Relaxed crystal structures

Ba2MoSnAs4 (P42/mcm), relaxed in r2SCAN:
{"group": "P4_2/mcm", "cell": {"a": 5.888, "c": 13.346}, "sites": [["Ba", "4i", 0.2587, 0.2587, 0], ["Mo", "2b", 0, 0, 0.25], ["Sn", "2d", 0.5, 0.5, 0.25], ["As", "8o", 0.2277, 0.2277, 0.3608]]}

Ba2MoSnAs4 (Pnma), relaxed in r2SCAN:
{"group": "Pnma", "cell": {"a": 9.71, "b": 11.141, "c": 9.551}, "sites": [["Ba", "8d", 0.0677, 0.0469, 0.283], ["Mo", "4c", 0.2965, 0.25, 0.0171], ["Sn", "4c", 0.9882, 0.25, 0.8848], ["As", "8d", 0.1665, 0.0755, 0.9522], ["As", "4c", 0.318, 0.25, 0.2638], ["As", "4c", 0.5216, 0.25, 0.9182]]}

Ba2MoSnAs4 (P21/m), relaxed in r2SCAN:
{"group": "P2_1/m", "cell": {"a": 6.925, "b": 7.014, "c": 10.146, "beta": 94.23}, "sites": [["Ba", "2e", 0.0618, 0.25, 0.3471], ["Ba", "2e", 0.6853, 0.25, 0.9645], ["Mo", "2e", 0.1852, 0.25, 0.8007], ["Sn", "2e", 0.505, 0.25, 0.5791], ["As", "2e", 0.1594, 0.25, 0.0265], ["As", "2e", 0.8863, 0.25, 0.6559], ["As", "4f", 0.374, 0.5208, 0.7462]]}

Ba2MoSnAs4 (Cm), relaxed in r2SCAN:
{"group": "Cm", "cell": {"a": 7.871, "b": 11.443, "c": 6.565, "beta": 124.53}, "sites": [["Ba", "4b", 0, 0.2114, 0], ["Mo", "2a", 0.2798, 0, 0.5825], ["Sn", "2a", 0.7805, 0, 0.4139], ["As", "2a", 0.3307, 0, 0.2667], ["As", "2a", 0.6425, 0, 0.9211], ["As", "4b", 0.0716, 0.1666, 0.539]]}

Ba2MoSnAs4 (P-1), relaxed in r2SCAN:
{"group": "P-1", "cell": {"a": 8.024, "b": 8.823, "c": 6.994, "alpha": 90.78, "beta": 105.27, "gamma": 97.83}, "sites": [["Ba", "2i", 0.3149, 0.0868, 0.2007], ["Ba", "2i", 0.703, 0.5493, 0.3133], ["Mo", "2i", 0.1087, 0.6371, 0.121], ["Sn", "2i", 0.834, 0.1695, 0.4282], ["As", "2i", 0.048, 0.3722, 0.2371], ["As", "2i", 0.9574, 0.8364, 0.2053], ["As", "2i", 0.6207, 0.2467, 0.9689], ["As", "2i", 0.4042, 0.7323, 0.3968]]}

Ba2MoSnAs4 (P21), relaxed in r2SCAN:
{"group": "P2_1", "cell": {"a": 8.064, "b": 8.694, "c": 6.77, "beta": 102.71}, "sites": [["Ba", "2a", 0.2908, 0.07, 0.9343], ["Ba", "2a", 0.3215, 0.4207, 0.4531], ["Mo", "2a", 0.1125, 0.6546, 0.916], ["Sn", "2a", 0.1449, 0.8214, 0.4049], ["As", "2a", 0.0581, 0.3823, 0.0025], ["As", "2a", 0.9363, 0.6215, 0.5467], ["As", "2a", 0.3716, 0.7301, 0.7703], ["As", "2a", 0.3785, 0.741, 0.1756]]}

Ba2MoSnAs4 (P-1), relaxed in r2SCAN:
{"group": "P-1", "cell": {"a": 6.665, "b": 6.644, "c": 21.569, "alpha": 81.14, "beta": 94.34, "gamma": 90.5}, "sites": [["Mo", "2i", 0.122, 0.1827, -0.0065], ["Mo", "2i", 0.6261, 0.1768, -0.0013], ["As", "2i", 0.154, 0.8912, 0.0853], ["As", "2i", 0.6389, 0.8736, 0.0865], ["As", "2i", 0.3778, 0.4271, 0.0429], ["As", "2i", 0.8869, 0.4091, 0.0495], ["Ba", "2i", 0.442, 0.1412, 0.1797], ["Ba", "2i", 0.9266, 0.6207, 0.1943], ["As", "2i", 0.9492, 0.1199, 0.2141], ["Sn", "2i", 0.6499, 0.3751, 0.3921], ["Sn", "2i", 0.9045, 0.1431, 0.33], ["As", "2i", 0.3066, 0.2878, 0.3247], ["As", "2i", 0.7664, 0.7391, 0.331], ["Ba", "2i", 0.2764, 0.7755, 0.345], ["As", "2i", 0.7345, 0.2576, 0.5108], ["Ba", "2i", 0.231, 0.2358, 0.4998]]}

Ba2MoSnAs4 (P-1), relaxed in r2SCAN:
{"group": "P-1", "cell": {"a": 9.413, "b": 9.379, "c": 22.38, "alpha": 92.68, "beta": 85.36, "gamma": 90.3}, "sites": [["Mo", "2i", 0.1541, 0.0281, 0.9939], ["Mo", "2i", 0.6526, 0.5267, 0.9963], ["Mo", "2i", 0.3999, 0.779, -0.0044], ["Mo", "2i", 0.903, 0.2722, -0.0016], ["As", "2i", 0.5066, 0.4055, 0.0814], ["As", "2i", 0.0168, 0.9172, 0.0813], ["As", "2i", 0.7587, 0.1571, 0.0852], ["As", "2i", 0.2556, 0.6599, 0.0793], ["As", "2i", 0.3991, 0.0405, 0.0441], ["As", "2i", 0.9007, 0.547, 0.0398], ["As", "2i", 0.6446, 0.7861, 0.0437], ["As", "2i", 0.1438, 0.2845, 0.0501], ["Ba", "2i", 0.2549, 0.9025, 0.1788], ["Ba", "2i", 0.7562, 0.4474, 0.1698], ["Ba", "2i", 0.7496, 0.9045, 0.181], ["Ba", "2i", 0.2459, 0.4495, 0.1854], ["As", "2i", 0.9921, 0.6843, 0.2068], ["As", "2i", 0.4981, 0.6719, 0.2028], ["Sn", "2i", 0.1109, 0.7151, 0.3895], ["Sn", "2i", 0.882, 0.6969, 0.3138], ["Sn", "2i", 0.4986, 0.8254, 0.3875], ["Sn", "2i", 0.4918, 0.5887, 0.3092], ["As", "2i", 0.2578, 0.9515, 0.3542], ["As", "2i", 0.7393, 0.9499, 0.3403], ["As", "2i", 0.2521, 0.4617, 0.3518], ["As", "2i", 0.7341, 0.4527, 0.332], ["Ba", "2i", -0.0015, 0.2123, 0.3576], ["Ba", "2i", 0.4971, 0.2107, 0.3605], ["As", "2i", 0.0139, 0.7397, 0.5031], ["As", "2i", 0.4906, 0.7614, 0.4994], ["Ba", "2i", 0.239, 0.0101, 0.5065], ["Ba", "2i", 0.255, 0.4894, 0.5116]]}

Ba2MoSnAs4 (P1), relaxed in r2SCAN:
{"group": "P1", "cell": {"a": 7.906, "b": 9.326, "c": 6.129, "alpha": 91.06, "beta": 96.61, "gamma": 89.34}, "sites": [["Ba", "1a", 0.33, 0.32, 0.2], ["Ba", "1a", 0.3277, 0.6854, 0.7055], ["Ba", "1a", 0.7299, 0.8119, 0.2652], ["Ba", "1a", 0.7319, 0.1847, 0.7664], ["Mo", "1a", 0.1755, 0.9381, 0.1684], ["Mo", "1a", 0.1641, 0.074, 0.6301], ["Sn", "1a", 0.9198, 0.4038, 0.2963], ["Sn", "1a", 0.9261, 0.5876, 0.8099], ["As", "1a", 0.1456, 0.68, 0.1991], ["As", "1a", 0.1457, 0.334, 0.6952], ["As", "1a", 0.9484, 0.1002, 0.2925], ["As", "1a", 0.9801, 0.9062, 0.7967], ["As", "1a", 0.4204, 0.9907, 0.4694], ["As", "1a", 0.4112, 0.0057, 0.9537], ["As", "1a", 0.6537, 0.4974, 0.4848], ["As", "1a", 0.6503, 0.5029, 0.9848]]}

Ba2MoSnAs4 (Pnnm), relaxed in r2SCAN:
{"group": "Pnnm", "cell": {"a": 7.937, "b": 12.884, "c": 10.202}, "sites": [["Ba", "8h", 0.1115, 0.3186, 0.2415], ["Mo", "4e", 0, 0, 0.1375], ["Sn", "4g", 0.0578, 0.1011, 0.5], ["As", "8h", 0.226, 0.0605, 0.2725], ["As", "4g", 0.904, 0.1451, 0], ["As", "4g", 0.8784, 0.2604, 0.5]]}

Ba2MoSnAs4 (P-1), relaxed in r2SCAN:
{"group": "P-1", "cell": {"a": 9.062, "b": 8.939, "c": 23.018, "alpha": 83.62, "beta": 93.62, "gamma": 90.31}, "sites": [["Mo", "2i", 0.343, 0.6158, 0.0412], ["Mo", "2i", 0.8661, 0.1372, 0.0456], ["Mo", "2i", 0.6311, 0.8516, 0.0394], ["Mo", "2i", 0.1537, 0.3315, 0.0481], ["As", "2i", 0.1797, 0.0556, 0.0358], ["As", "2i", 0.6616, 0.5782, 0.0321], ["As", "2i", 0.5916, 0.1738, 0.0374], ["As", "2i", 0.0714, 0.6399, 0.0319], ["As", "2i", 0.3975, 0.8427, 0.0995], ["As", "2i", 0.9297, 0.325, 0.119], ["As", "2i", 0.8794, 0.8605, 0.1002], ["As", "2i", 0.3842, 0.3679, 0.1174], ["Ba", "2i", 0.1732, 0.0749, 0.1812], ["Ba", "2i", 0.6566, 0.5826, 0.171], ["Ba", "2i", 0.6587, 0.0883, 0.1775], ["Ba", "2i", 0.15, 0.5931, 0.1744], ["As", "2i", 0.4354, 0.8217, 0.2165], ["As", "2i", 0.9117, 0.8421, 0.2121], ["Sn", "2i", 0.5618, 0.7511, 0.3992], ["Sn", "2i", 0.315, 0.7737, 0.3159], ["Sn", "2i", 0.9529, 0.8596, 0.3874], ["Sn", "2i", 0.9086, 0.6532, 0.307], ["As", "2i", 0.6971, 0.0047, 0.3613], ["As", "2i", 0.1763, 0.0167, 0.3414], ["As", "2i", 0.6911, 0.5145, 0.36], ["As", "2i", 0.1722, 0.5141, 0.3255], ["Ba", "2i", 0.4422, 0.2631, 0.3495], ["Ba", "2i", 0.94, 0.263, 0.3656], ["As", "2i", 0.5115, 0.7342, 0.5111], ["As", "2i", 0.9871, 0.7561, 0.4968], ["Ba", "2i", 0.7411, 0.0072, 0.5089], ["Ba", "2i", 0.759, 0.4795, 0.5221]]}

Ba2MoSnAs4 (P21/c), relaxed in r2SCAN:
{"group": "P2_1/c", "cell": {"a": 23.045, "b": 9.197, "c": 9.098, "beta": 100.94}, "sites": [["Ba", "4e", 0.0033, 0.115, 0.2557], ["Ba", "4e", 0.166, 0.1367, 0.9573], ["Ba", "4e", 0.3307, 0.1301, 0.6635], ["Ba", "4e", 0.3301, 0.6382, 0.6654], ["Mo", "4e", 0.4968, 0.0692, 0.2774], ["Mo", "4e", 0.4967, 0.2114, 0.5743], ["Sn", "4e", 0.1405, 0.5998, 0.0899], ["Sn", "4e", 0.184, 0.6038, 0.8196], ["As", "4e", 0.0788, 0.1321, 0.6146], ["As", "4e", 0.0875, 0.6416, 0.6037], ["As", "4e", 0.2366, 0.6372, 0.3035], ["As", "4e", 0.2526, 0.1179, 0.3048], ["As", "4e", 0.4096, 0.1072, 0.0482], ["As", "4e", 0.4147, 0.6111, 0.3589], ["As", "4e", 0.4273, 0.5083, 0.9683], ["As", "4e", 0.4988, 0.1616, 0.8416]]}
